Relaxed point defects in Cd2Ta2O7 (Fd-3m)

Each is one defect in a periodic cell, named by the atoms that it adds and removes. Nearby atoms may have rearranged, and its site needn't be the most stable one. Unless it was free, the lattice is the bulk crystal's, which may come from another functional.

O in place of one Cd atom (Cd15O57Ta16, charge -2), loosely relaxed in r2SCAN:
88
Lattice="0 10.391 0 -10.391 0 0 0 0 10.391" pbc="T T T"
O -1.347 3.929 0.697
O -6.479 9.07 0.705
O -9.852 1.342 1.347
O -5.753 1.277 1.283
O -2.097 1.348 1.344
O -3.934 3.37 1.271
O -9.104 4.516 1.268
O -7.06 6.455 1.276
O -3.888 6.502 1.255
O -0.695 6.514 1.253
O -3.884 9.628 1.268
O -8.378 1.426 1.424
O -9.021 8.41 1.356
O -6.499 3.882 1.902
O -1.336 9.057 2.017
Ta -5.2 2.587 2.583
Ta -7.819 5.169 2.568
Cd -2.664 5.207 2.589
Cd -5.175 7.76 2.574
Ta -0.004 7.791 2.569
Cd -7.74 10.206 2.644
Ta -2.619 10.38 2.58
Cd -0.18 2.726 2.718
O -9.12 6.447 3.339
O -3.928 1.28 3.378
O -1.346 0.703 3.928
O -6.498 1.898 3.878
O -8.516 3.859 3.859
O -4.473 3.892 3.885
O -6.519 5.88 3.884
O -1.313 7.037 3.877
O -6.461 8.997 3.926
O -9.641 9.063 3.905
O -3.384 9.072 3.892
O -1.401 3.972 3.965
O -3.928 6.469 4.437
O -9.098 1.266 4.516
Ta -7.813 2.569 5.17
Cd -2.667 2.592 5.198
Ta -5.223 5.175 5.168
Cd -0.031 5.219 5.218
Cd -7.816 7.751 5.19
Ta -2.619 7.769 5.152
Cd -5.183 10.357 5.193
Ta -0.019 10.371 5.165
O -1.312 9.051 5.818
O -6.511 3.882 5.877
O -9.115 3.333 6.447
O -1.942 6.451 6.448
O -7.054 1.273 6.452
O -3.885 1.257 6.503
O -0.693 1.253 6.511
O -3.923 4.435 6.462
O -9.12 6.505 6.506
O -5.941 6.467 6.47
O -3.917 8.449 6.465
O -9.125 9.662 6.507
O -1.305 3.88 7.034
O -6.491 9.084 7.031
Cd -7.813 5.194 7.748
Cd -5.178 2.578 7.752
Ta -0.007 2.57 7.787
Ta -2.618 5.158 7.76
Ta -5.218 7.774 7.77
Cd -0.028 7.796 7.789
Ta -7.815 10.374 7.775
Cd -2.608 10.35 7.796
O -9.012 1.367 8.405
O -3.917 6.463 8.448
O -1.519 8.863 8.861
O -6.463 3.928 8.995
O -1.312 5.822 9.047
O -8.401 9.051 9.049
O -6.482 0.701 9.072
O -1.334 2.001 9.052
O -9.649 3.902 9.065
O -3.38 3.889 9.062
O -6.491 7.034 9.081
O -4.531 9.057 9.063
O -3.886 1.269 9.629
O -9.12 6.504 9.665
Cd -7.748 2.637 10.193
Cd -2.612 7.8 10.347
Ta -2.615 2.586 10.371
Cd -5.182 5.192 10.353
Ta -0.02 5.174 10.366
Ta -7.809 7.779 10.374
Ta -5.193 10.366 10.36

O in place of one Cd atom (Cd15O57Ta16, charge +1, atomic moments summing to 0.9 μB), loosely relaxed in r2SCAN:
88
Lattice="0 10.391 0 -10.391 0 0 0 0 10.391" pbc="T T T"
Ta -5.104 0.045 0.003
Cd -5.108 5.288 0.006
O -0.324 10.272 0.045
Ta -2.454 2.624 0.115
Ta -7.759 7.927 0.103
Cd -2.574 7.882 0.21
O -1.239 4.11 0.801
O -6.313 9.176 0.85
O -8.916 4.45 1.026
O -5.943 1.493 1.05
O -0.628 6.727 1.161
O -3.725 9.809 1.272
O -3.818 3.343 1.374
O -3.877 6.537 1.361
O -7.072 6.591 1.403
O -1.748 1.537 1.628
O -8.905 8.648 1.567
O -6.418 3.998 1.823
O -1.29 9.139 2.14
Ta -5.215 2.615 2.545
Ta -7.808 5.185 2.553
Cd -2.622 5.21 2.605
Cd -5.201 7.78 2.624
Ta -2.562 0.075 2.72
Ta -10.357 7.842 2.669
Cd -0.179 2.625 2.944
Cd -7.748 10.188 2.905
O -9.248 6.314 3.224
O -4.023 1.263 3.306
O -6.645 1.808 3.66
O -8.6 3.727 3.655
O -4.605 3.85 3.938
O -1.364 7.058 3.855
O -3.335 9.111 3.946
O -1.456 4.003 4.029
O -6.637 5.826 3.975
O -9.643 8.926 4.147
O -6.388 8.956 4.055
O -1.418 0.75 4.191
O -9.183 1.153 4.307
O -3.999 6.476 4.501
Ta -7.83 2.546 5.086
Ta -5.266 5.17 5.226
Cd -0.035 5.21 5.198
Ta -2.645 7.742 5.165
Cd -5.163 10.358 5.239
Cd -2.678 2.663 5.272
Cd -7.735 7.772 5.33
Ta -0.016 10.332 5.366
O -6.611 3.836 5.838
O -1.298 8.992 5.92
O -9.238 3.199 6.245
O -7.112 1.196 6.27
O -1.925 6.411 6.446
O -3.93 1.334 6.484
O -3.974 4.454 6.541
O -9.067 6.436 6.456
O -3.883 8.471 6.53
O -5.937 6.45 6.577
O -9.101 9.707 6.696
O -0.647 1.152 6.774
O -1.347 3.812 7.095
O -6.474 9.08 7.115
Cd -2.726 0.007 7.716
Cd -0.077 7.59 7.658
Ta -7.685 0.094 7.838
Ta -10.312 2.664 7.84
Cd -5.104 2.663 7.804
Ta -2.609 5.149 7.824
Cd -7.734 5.281 7.792
Ta -5.186 7.793 7.857
O -8.743 1.624 8.537
O -3.89 6.465 8.516
O -6.151 0.804 8.88
O -9.589 4.192 8.868
O -1.493 8.914 8.887
O -6.313 4.083 8.981
O -1.244 5.916 9.006
O -4.424 9.101 9.113
O -3.226 3.898 9.185
O -6.438 7.167 9.226
O -1.049 2.149 9.293
O -8.167 9.347 9.284
O -0.257 9.826 9.287
O -9.104 6.775 9.717
O -3.601 1.257 9.767
Cd -7.582 2.848 10.22
Ta -10.351 5.302 10.364

O in place of one Cd atom (Cd15O57Ta16, charge -1, atomic moments summing to 0.9 μB), loosely relaxed in r2SCAN:
88
Lattice="0 10.391 0 -10.391 0 0 0 0 10.391" pbc="T T T"
Ta -7.794 7.818 0.011
O -1.372 4.003 0.743
O -6.378 9.005 0.753
O -8.474 1.173 1.176
O -3.98 3.342 1.24
O -9.149 4.397 1.212
O -7.103 6.377 1.22
O -3.89 6.519 1.241
O -0.678 6.585 1.228
O -3.784 9.678 1.238
O -5.818 1.219 1.276
O -1.991 1.454 1.435
O -8.923 8.451 1.475
O -9.733 1.124 1.61
O -6.583 3.786 1.826
O -1.234 9.149 2.052
Ta -7.835 5.153 2.542
Ta -2.584 0.033 2.591
Ta -5.228 2.56 2.553
Cd -0.181 2.923 2.612
Cd -2.691 5.224 2.585
Ta -10.384 7.796 2.594
Cd -5.132 7.779 2.581
Cd -7.647 10.15 2.714
O -9.172 6.356 3.293
O -3.95 1.271 3.352
O -6.55 1.821 3.82
O -8.57 3.766 3.774
O -4.54 3.876 3.844
O -6.551 5.816 3.835
O -1.337 7.051 3.854
O -3.346 9.071 3.859
O -1.351 0.742 4
O -1.448 3.999 3.978
O -6.403 8.95 3.993
O -9.625 8.97 4.03
O -3.956 6.464 4.418
O -9.081 1.182 4.475
Ta -7.835 2.549 5.138
Ta -2.635 7.776 5.143
Cd -2.655 2.564 5.183
Ta -5.238 5.163 5.152
Cd -0.067 5.234 5.23
Cd -7.811 7.758 5.241
Cd -5.165 10.358 5.221
Ta -0.021 10.356 5.194
O -6.546 3.863 5.818
O -1.336 9.042 5.836
O -7.068 1.268 6.432
O -9.15 3.303 6.381
O -3.952 4.416 6.437
O -1.966 6.432 6.428
O -5.977 6.46 6.436
O -3.959 8.444 6.434
O -3.875 1.259 6.513
O -9.142 6.514 6.508
O -0.671 1.222 6.587
O -9.159 9.706 6.611
O -1.331 3.861 7.042
O -6.536 9.08 7.065
Cd -5.189 2.567 7.746
Ta -2.655 5.149 7.738
Cd -7.808 5.218 7.72
Ta -7.808 0.037 7.816
Ta 0.001 2.598 7.782
Ta -5.251 7.771 7.752
Cd -0.034 7.826 7.78
Cd -2.588 10.345 7.788
O -3.972 6.425 8.424
O -8.931 1.484 8.477
O -1.495 8.893 8.892
O -6.386 0.733 9.04
O -3.358 3.851 9.044
O -9.635 4.027 8.983
O -6.425 3.981 8.952
O -1.361 5.821 9.046
O -6.543 7.062 9.058
O -4.534 9.028 9.052
O -1.229 2.047 9.155
O -8.375 9.164 9.165
O -3.79 1.225 9.678
O -9.164 6.602 9.701
Cd -7.764 2.821 10.196
Cd -5.172 5.224 10.329
Ta -0.039 5.24 10.33
Cd -2.61 7.807 10.336
Ta -2.603 2.608 10.39
Ta -5.157 10.356 10.355

O in place of one Ta atom (Cd16O57Ta15, charge +1, atomic moments summing to 3.5 μB), loosely relaxed in r2SCAN:
88
Lattice="0 10.391 0 -10.391 0 0 0 0 10.391" pbc="T T T"
Cd -7.834 2.616 0.042
Cd -5.206 5.13 0.051
Cd -2.561 7.852 0.102
Ta -5.25 0.045 0.174
O -1.355 3.847 0.702
O -6.546 8.992 0.748
O -7.12 6.299 1.042
O -4.01 3.227 1.139
O -0.848 6.457 1.223
O -9.164 8.321 1.24
O -9.11 1.28 1.27
O -1.909 1.26 1.314
O -9.149 4.463 1.268
O -3.924 6.495 1.308
O -5.924 1.269 1.454
O -3.99 9.593 1.468
O -1.352 9.066 1.856
O -6.51 3.91 2.023
Cd -0.012 2.576 2.522
Cd -7.765 0.152 2.634
Ta -7.851 5.231 2.579
Cd -2.518 5.237 2.603
Ta -0.062 7.759 2.587
Cd -5.249 7.875 2.577
Ta -2.602 0.003 2.652
Ta -5.085 2.784 2.721
O -3.821 1.349 3.329
O -9.412 6.276 3.264
O -6.82 6.556 3.53
O -4.069 4.053 3.664
O -1.536 7.083 3.78
O -1.2 0.627 3.877
O -1.19 3.852 3.87
O -9.66 8.998 3.852
O -6.478 9.296 3.911
O -8.324 3.991 3.984
O -3.297 9.165 4.049
O -6.241 2.116 4.139
O -8.928 1.301 4.452
O -4.235 6.726 4.549
Ta -10.198 0.08 5.129
Cd -2.631 2.611 5.132
Cd -7.819 7.863 5.149
Cd -5.157 0.083 5.234
Cd -10.336 5.142 5.214
O -5.078 5.979 5.298
Ta -2.468 7.909 5.294
Ta -7.604 2.812 5.368
O -1.08 8.954 5.917
O -5.853 6.729 6.117
O -6.613 4.009 6.323
O -2.023 6.306 6.326
O -9.224 3.255 6.419
O -8.927 9.61 6.394
O -0.653 1.137 6.498
O -3.841 1.262 6.541
O -3.86 4.016 6.469
O -9.075 6.501 6.477
O -7.039 1.318 6.57
O -3.71 8.526 6.69
O -1.381 3.757 7.025
O -6.378 9.113 7.08
Ta -2.631 5.114 7.742
Cd -2.524 0.029 7.831
Ta -0.018 2.545 7.769
Cd -5.223 2.646 7.789
Cd -10.298 7.832 7.809
Ta -7.75 10.39 7.79
Cd -7.753 5.226 7.852
Ta -5.112 7.894 7.904
O -4.13 6.235 8.222
O -9.08 1.256 8.464
O -6.604 7.068 8.896
O -3.314 3.786 9.043
O -1.394 5.82 9.021
O -8.536 9.057 9.047
O -1.326 1.794 9.064
O -9.766 3.836 9.074
O -1.278 9.055 9.098
O -6.495 0.582 9.178
O -6.522 3.845 9.218
O -4.469 8.903 9.32
O -9.181 6.455 9.604
O -3.889 1.13 9.743
Ta -7.814 7.759 10.333
Ta -2.608 2.54 10.366
Ta -0.049 5.177 10.362
Cd -0.005 10.359 10.381

O in place of one Ta atom (Cd16O57Ta15, charge -1, atomic moments summing to 1.7 μB), loosely relaxed in r2SCAN:
88
Lattice="0 10.391 0 -10.391 0 0 0 0 10.391" pbc="T T T"
Cd -5.197 5.136 0.043
Ta -0.013 5.184 0.003
Cd -10.38 10.375 0.014
Ta -5.232 0.052 0.147
Cd -7.79 2.653 0.095
Cd -2.565 7.841 0.107
O -1.346 3.885 0.69
O -6.496 8.993 0.686
O -7.151 6.312 1.031
O -3.997 3.213 1.165
O -0.809 6.512 1.204
O -9.094 1.302 1.3
O -9.135 4.461 1.255
O -3.923 6.493 1.292
O -9.115 8.384 1.279
O -5.951 1.278 1.375
O -1.891 1.298 1.352
O -3.935 9.627 1.39
O -1.322 9.096 1.859
O -6.501 3.905 1.976
Ta -2.601 0.008 2.64
Cd -10.334 2.645 2.578
Cd -2.575 5.218 2.634
Ta -7.763 5.264 2.629
Cd -5.257 7.834 2.599
Ta -0.044 7.759 2.582
Cd -7.728 0.175 2.662
Ta -5.088 2.79 2.749
O -9.361 6.311 3.234
O -3.883 1.295 3.312
O -6.741 6.398 3.637
O -4.162 3.991 3.747
O -1.505 7.072 3.789
O -1.282 0.625 3.949
O -8.395 3.934 3.925
O -1.203 3.859 3.885
O -9.71 8.999 3.899
O -6.492 9.263 3.894
O -6.371 2.017 4.024
O -3.31 9.098 3.977
O -9.003 1.293 4.454
O -4.217 6.673 4.57
Cd -2.636 2.614 5.133
Cd -7.787 7.838 5.134
Ta -10.239 0.068 5.156
Cd -5.186 0.056 5.198
Cd -10.347 5.143 5.194
Ta -7.632 2.79 5.314
Ta -2.486 7.897 5.277
O -5.021 5.926 5.366
O -1.143 8.967 5.952
O -5.835 6.682 6.141
O -6.605 3.967 6.25
O -2.036 6.319 6.336
O -9.22 3.242 6.411
O -3.865 1.228 6.512
O -0.675 1.154 6.537
O -7.073 1.29 6.511
O -3.834 4.017 6.518
O -9.086 6.492 6.471
O -9 9.628 6.451
O -3.768 8.517 6.626
O -1.377 3.774 7.062
O -6.433 9.076 7.063
Ta -7.755 0.006 7.788
Cd -2.54 0.041 7.839
Cd -5.227 2.625 7.759
Ta -0.003 2.559 7.785
Ta -2.615 5.137 7.775
Cd -7.753 5.208 7.813
Cd -10.291 7.831 7.819
Ta -5.129 7.891 7.888
O -4.123 6.26 8.241
O -9.042 1.303 8.487
O -6.611 7.068 8.888
O -9.747 3.899 9.039
O -1.387 5.856 9.035
O -6.428 0.598 9.092
O -1.284 1.814 9.108
O -3.303 3.816 9.078
O -8.533 9.099 9.074
O -1.276 9.073 9.11
O -6.506 3.852 9.189
O -4.441 8.929 9.256
O -9.201 6.511 9.601
O -3.851 1.149 9.713
Ta -7.811 7.753 10.343
Ta -2.606 2.56 10.39

O in place of one Ta atom (Cd16O57Ta15, charge -3), loosely relaxed in r2SCAN:
88
Lattice="0 10.391 0 -10.391 0 0 0 0 10.391" pbc="T T T"
Cd -10.388 0.005 0
Cd -7.721 2.548 0.028
Cd -5.259 5.219 0.006
Cd -2.573 7.8 0.069
Ta -10.377 5.17 0.178
O -1.45 3.908 0.729
O -6.501 9.026 0.691
O -4.149 3.244 0.977
O -7.189 6.372 1.142
O -5.924 1.207 1.199
O -3.856 9.572 1.159
O -9.097 1.304 1.303
O -2.059 1.309 1.307
O -3.912 6.465 1.268
O -9.082 8.548 1.336
O -9.187 4.508 1.483
O -0.77 6.483 1.468
O -1.278 9.113 1.863
O -6.559 3.846 1.955
Cd -7.729 0.027 2.548
Ta -5.201 2.549 2.555
Cd -2.629 5.09 2.608
Ta -10.361 7.831 2.65
Cd -5.142 7.807 2.633
Ta -2.66 10.346 2.574
Cd -10.22 2.672 2.664
Ta -7.599 5.298 2.744
O -4.164 0.954 3.231
O -8.996 6.626 3.317
O -4.041 3.55 3.574
O -6.322 6.189 3.684
O -3.297 8.853 3.747
O -1.461 0.721 3.913
O -6.555 1.956 3.857
O -1.128 3.901 3.901
O -6.533 9.153 3.895
O -9.749 9.253 3.888
O -8.365 4.117 4.112
O -1.136 7.187 4.088
O -9.194 1.488 4.507
O -3.442 6.156 4.514
Cd -2.619 2.614 5.112
Cd -7.728 7.676 5.138
Cd -5.268 0.011 5.215
Ta -10.38 0.178 5.17
Cd -10.375 5.21 5.209
Ta -7.611 2.751 5.296
Ta -2.531 7.882 5.273
O -4.289 5.462 5.459
O -1.473 9.313 5.926
O -6.34 3.687 6.2
O -3.476 4.505 6.184
O -4.12 8.362 6.283
O -7.203 1.142 6.367
O -3.919 1.263 6.47
O -0.778 1.474 6.477
O -9.198 6.51 6.508
O -6.368 6.515 6.517
O -9.011 3.323 6.619
O -9.298 9.752 6.556
O -1.884 6.734 6.731
O -6.611 9.079 7.074
O -1.147 4.086 7.185
Ta -5.37 7.601 7.6
Cd -7.737 5.143 7.683
Cd -2.593 0.053 7.806
Ta -10.366 2.646 7.832
Cd -5.139 2.647 7.802
Cd -10.357 7.846 7.834
Ta -7.834 10.379 7.77
Ta -2.525 5.288 7.88
O -4.114 6.299 8.368
O -9.087 1.339 8.547
O -3.299 3.765 8.867
O -6.511 0.692 9.027
O -4.606 8.993 8.962
O -1.284 1.863 9.113
O -6.603 7.086 9.08
O -8.586 9.089 9.089
O -1.323 9.111 9.111
O -9.756 3.893 9.245
O -6.531 3.901 9.155
O -1.469 5.929 9.318
O -3.866 1.178 9.578
O -9.278 6.545 9.75
Ta -2.664 2.585 10.34
Ta -5.177 10.278 10.276
Ta -7.834 7.774 10.378

O in place of one Ta atom (Cd16O57Ta15, charge -5), loosely relaxed in r2SCAN:
88
Lattice="0 10.391 0 -10.391 0 0 0 0 10.391" pbc="T T T"
Ta -10.338 5.13 0.028
Cd -5.211 5.21 0.025
Cd -7.759 2.653 0.103
O -1.275 3.818 0.7
O -6.636 9.202 0.658
O -1.955 1.21 1.099
O -9.181 8.498 1.149
O -3.963 9.693 1.166
O -9.122 1.302 1.279
O -5.978 1.363 1.288
O -3.914 3.294 1.29
O -0.71 6.44 1.296
O -7.116 6.524 1.297
O -3.909 6.474 1.271
O -9.079 4.484 1.365
O -1.391 9.009 1.764
O -6.447 3.971 1.958
Ta -2.641 10.345 2.52
Cd -7.769 0.08 2.606
Cd -10.296 2.65 2.634
Ta -0.006 7.793 2.554
Ta -5.153 2.691 2.718
Cd -2.721 5.139 2.704
Ta -7.665 5.291 2.747
Cd -5.152 7.646 2.757
O -3.995 1.163 3.172
O -9.09 6.57 3.24
O -1.329 0.778 3.717
O -9.728 9.254 3.69
O -3.283 9.102 3.82
O -6.51 1.919 3.914
O -4.21 3.719 3.899
O -1.219 3.921 3.88
O -6.521 6.138 3.889
O -6.512 9.12 3.868
O -8.466 4.014 4.003
O -1.147 7.159 3.955
O -3.708 6.544 4.197
O -9.138 1.391 4.448
Ta -0.017 0.048 5.106
Cd -2.614 2.519 5.09
Ta -2.647 7.697 5.148
Cd -0.018 5.207 5.213
Cd -7.641 7.674 5.246
Cd -5.229 10.32 5.172
Ta -7.705 2.704 5.263
O -1.386 9.222 5.768
O -6.522 3.743 6.199
O -0.794 1.415 6.331
O -3.947 1.126 6.425
O -7.222 1.201 6.439
O -3.97 8.45 6.376
O -9.166 9.66 6.376
O -9.123 3.265 6.529
O -9.129 6.469 6.467
O -1.818 6.588 6.522
O -4.147 5.129 6.556
O -3.638 3.754 6.728
O -6.21 6.645 6.701
O -1.141 4.09 7.121
O -6.491 9.177 7.087
Cd -7.646 5.181 7.671
Cd -2.643 10.308 7.706
Cd -5.294 2.534 7.763
Ta -0.052 2.59 7.757
Ta -2.618 5.203 7.788
Cd -0.044 7.722 7.772
Ta -5.19 7.756 7.756
Ta -7.863 10.336 7.752
O -9.35 1.11 8.446
O -3.704 6.755 8.545
O -1.552 1.964 8.882
O -8.543 8.903 8.928
O -1.312 9.107 9.042
O -4.621 9.312 8.952
O -6.724 0.78 9.104
O -1.218 5.92 9.102
O -9.705 3.714 9.192
O -6.51 3.922 9.177
O -3.31 4.158 9.269
O -6.308 7.135 9.276
O -4.11 1.491 9.621
O -8.984 6.345 9.654
Ta -5.289 0.073 10.372
Ta -2.661 2.63 10.36
Cd -2.561 7.72 10.365
Ta -7.782 7.757 10.363
Cd -0.028 10.371 10.379

O in place of one Ta atom (Cd16O57Ta15, charge +2, atomic moments summing to 0.9 μB), loosely relaxed in r2SCAN:
88
Lattice="0 10.391 0 -10.391 0 0 0 0 10.391" pbc="T T T"
Cd -7.859 2.608 0.048
Ta -0.01 5.161 0.002
Cd -5.195 5.186 0.052
Cd -2.58 7.831 0.071
Ta -5.268 0.066 0.159
O -1.329 3.813 0.689
O -6.595 9.037 0.747
O -4.015 3.281 1.103
O -7.114 6.324 1.052
O -9.197 8.31 1.198
O -1.966 1.246 1.3
O -9.137 1.253 1.253
O -9.114 4.456 1.297
O -0.83 6.417 1.252
O -3.907 6.511 1.34
O -5.952 1.317 1.442
O -4.025 9.604 1.44
O -1.387 9.038 1.846
O -6.461 3.968 2.048
Cd -10.381 2.586 2.513
Cd -7.825 0.046 2.566
Cd -2.491 5.244 2.579
Ta -7.797 5.288 2.607
Ta -0.068 7.773 2.58
Cd -5.216 7.871 2.615
Ta -2.626 10.382 2.637
Ta -5.072 2.77 2.677
O -3.883 1.296 3.324
O -9.361 6.321 3.273
O -3.961 4.005 3.627
O -6.78 6.568 3.627
O -1.504 7.065 3.802
O -9.65 9.042 3.801
O -1.236 0.612 3.865
O -1.176 3.863 3.865
O -6.481 9.318 3.913
O -8.326 3.997 3.977
O -3.351 9.079 3.992
O -6.192 2.269 4.19
O -8.946 1.325 4.446
O -4.157 6.559 4.649
Ta -10.238 0.074 5.128
Cd -5.157 0.115 5.231
Cd -2.651 2.674 5.186
Cd -10.32 5.181 5.207
Cd -7.77 7.876 5.187
Ta -7.696 2.741 5.309
Ta -2.487 7.899 5.286
O -5.001 5.814 5.384
O -1.111 8.986 5.877
O -5.743 6.542 6.23
O -9.235 3.29 6.416
O -6.709 3.963 6.441
O -3.926 4.229 6.45
O -1.962 6.354 6.379
O -8.953 9.602 6.36
O -0.655 1.17 6.473
O -7.054 1.269 6.501
O -3.848 1.303 6.535
O -9.041 6.514 6.489
O -3.733 8.536 6.664
O -1.385 3.764 7.035
O -6.419 9.043 7.037
Cd -2.551 0.037 7.823
Ta -0.033 2.555 7.782
Cd -5.185 2.661 7.76
Ta -2.615 5.145 7.767
Cd -10.325 7.82 7.804
Ta -7.756 10.375 7.768
Cd -7.793 5.236 7.89
Ta -5.104 7.899 7.907
O -9.094 1.234 8.416
O -4.026 6.332 8.392
O -6.58 7.05 8.906
O -3.33 3.758 8.986
O -1.348 5.787 9.044
O -8.541 9.028 9.009
O -6.514 0.592 9.143
O -1.328 1.781 9.059
O -9.723 3.8 9.094
O -1.307 9.049 9.077
O -6.526 3.854 9.212
O -4.51 8.968 9.293
O -9.146 6.413 9.586
O -3.919 1.161 9.734
Ta -2.613 2.544 10.349
Ta -7.812 7.759 10.322
Cd -0.028 10.34 10.354

O in place of one Ta atom (Cd16O57Ta15, charge -2, atomic moments summing to 0.9 μB), loosely relaxed in r2SCAN:
88
Lattice="0 10.391 0 -10.391 0 0 0 0 10.391" pbc="T T T"
Ta -2.597 2.564 0.003
Cd -5.181 5.145 0.036
Ta -5.232 0.062 0.145
Cd -7.83 2.692 0.067
Cd -2.572 7.799 0.075
O -1.327 3.865 0.719
O -6.504 9.001 0.684
O -7.132 6.315 1.029
O -3.996 3.211 1.167
O -9.145 4.49 1.248
O -0.805 6.509 1.204
O -9.101 1.304 1.291
O -3.921 6.487 1.308
O -9.113 8.373 1.278
O -5.956 1.282 1.369
O -1.889 1.287 1.36
O -3.949 9.628 1.4
O -1.328 9.089 1.86
O -6.498 3.911 1.982
Ta -2.608 0.003 2.641
Cd -10.335 2.684 2.559
Cd -2.57 5.225 2.648
Ta -7.798 5.25 2.601
Cd -5.259 7.825 2.609
Ta -0.047 7.755 2.579
Cd -7.732 0.179 2.653
Ta -5.1 2.78 2.738
O -3.884 1.294 3.309
O -9.382 6.304 3.252
O -6.782 6.4 3.627
O -4.172 3.982 3.737
O -1.513 7.081 3.789
O -1.284 0.603 3.949
O -8.407 3.916 3.909
O -1.217 3.86 3.911
O -9.715 8.997 3.893
O -6.495 9.264 3.892
O -6.368 2.002 4.017
O -3.321 9.096 3.984
O -9.013 1.277 4.441
O -4.206 6.669 4.576
Cd -5.187 0.049 5.199
Ta -10.248 0.064 5.161
Cd -2.695 2.684 5.173
Cd -10.35 5.138 5.213
Cd -7.775 7.834 5.15
Ta -7.643 2.769 5.289
O -5.042 5.894 5.343
Ta -2.489 7.892 5.279
O -1.141 8.968 5.947
O -6.645 3.966 6.226
O -5.808 6.65 6.192
O -2.011 6.345 6.35
O -9.21 3.199 6.403
O -8.99 9.625 6.44
O -3.875 1.232 6.51
O -7.067 1.281 6.504
O -3.846 4.133 6.536
O -9.081 6.483 6.477
O -0.665 1.143 6.555
O -3.758 8.533 6.635
O -1.27 3.825 7.091
O -6.421 9.07 7.063
Cd -5.21 2.68 7.695
Ta -2.724 5.065 7.665
Ta -7.754 0.001 7.783
Cd -2.541 0.054 7.84
Ta -10.387 2.569 7.792
Cd -7.735 5.218 7.816
Cd -10.326 7.787 7.822
Ta -5.108 7.896 7.9
O -4.045 6.338 8.371
O -9.027 1.283 8.499
O -6.594 7.073 8.89
O -1.363 5.809 9.018
O -6.431 0.586 9.094
O -1.276 1.81 9.115
O -3.286 3.82 9.109
O -9.679 3.858 9.073
O -8.531 9.085 9.066
O -1.286 9.063 9.104
O -6.478 3.858 9.175
O -4.443 8.963 9.255
O -9.182 6.503 9.597
O -3.842 1.151 9.728
Ta -0.066 5.204 10.33
Ta -7.807 7.75 10.338
Cd -10.386 10.382 10.39

O in place of one Ta atom (Cd16O57Ta15, charge -4, atomic moments summing to 0.9 μB), loosely relaxed in r2SCAN:
88
Lattice="0 10.391 0 -10.391 0 0 0 0 10.391" pbc="T T T"
Cd -5.213 5.208 0.034
Cd -2.599 7.772 0.007
Cd -7.749 2.638 0.125
Ta -10.311 5.116 0.078
O -1.292 3.832 0.689
O -6.641 9.219 0.667
O -1.967 1.222 1.119
O -3.941 9.665 1.144
O -9.172 8.515 1.183
O -9.118 1.293 1.284
O -5.957 1.38 1.25
O -3.924 3.311 1.259
O -0.714 6.449 1.288
O -7.122 6.532 1.31
O -3.908 6.473 1.274
O -9.068 4.455 1.372
O -1.389 9.01 1.782
O -6.428 3.991 1.973
Ta -2.634 10.356 2.517
Cd -7.77 0.045 2.601
Ta -0.002 7.794 2.566
Cd -10.277 2.639 2.651
Ta -5.145 2.681 2.701
Cd -2.705 5.128 2.689
Ta -7.638 5.303 2.774
Cd -5.137 7.658 2.767
O -4.04 1.116 3.159
O -9.097 6.551 3.242
O -1.356 0.779 3.742
O -9.733 9.254 3.708
O -3.299 9.083 3.804
O -6.526 1.938 3.884
O -4.157 3.664 3.895
O -1.199 3.922 3.883
O -6.502 6.151 3.916
O -6.499 9.123 3.888
O -8.441 4.021 4.019
O -1.141 7.166 3.975
O -3.681 6.518 4.209
O -9.157 1.399 4.464
Ta -0.014 0.045 5.117
Cd -2.567 2.504 5.093
Ta -2.652 7.732 5.136
Cd -10.379 5.218 5.19
Cd -5.23 10.368 5.175
Ta -7.699 2.69 5.268
Cd -7.607 7.665 5.281
O -1.42 9.25 5.778
O -6.494 3.678 6.236
O -0.794 1.419 6.342
O -4.142 5.237 6.262
O -7.218 1.13 6.381
O -3.939 1.21 6.449
O -3.997 8.435 6.374
O -9.212 9.646 6.415
O -9.116 3.286 6.532
O -9.119 6.473 6.479
O -1.813 6.622 6.537
O -3.745 3.989 6.647
O -6.172 6.523 6.748
O -1.222 4.043 7.083
O -6.555 9.092 7.068
Cd -7.703 5.134 7.701
Ta -5.22 7.745 7.749
Cd -2.65 10.326 7.726
Cd -5.308 2.501 7.818
Ta -0.053 2.595 7.753
Ta -2.557 5.291 7.818
Cd -0.01 7.779 7.756
Ta -7.868 10.337 7.756
O -9.314 1.14 8.432
O -3.759 6.692 8.553
O -1.501 1.933 8.917
O -4.616 9.294 8.94
O -8.558 8.935 8.961
O -6.677 0.768 9.055
O -1.235 5.87 9.089
O -1.321 9.092 9.054
O -9.719 3.758 9.161
O -6.515 3.915 9.2
O -3.315 4.084 9.165
O -6.33 7.156 9.285
O -4.076 1.454 9.608
O -9.016 6.371 9.674
Ta -2.664 2.628 10.346
Ta -5.274 0.051 10.376
Ta -7.793 7.765 10.38
Cd -0.027 10.371 10.377
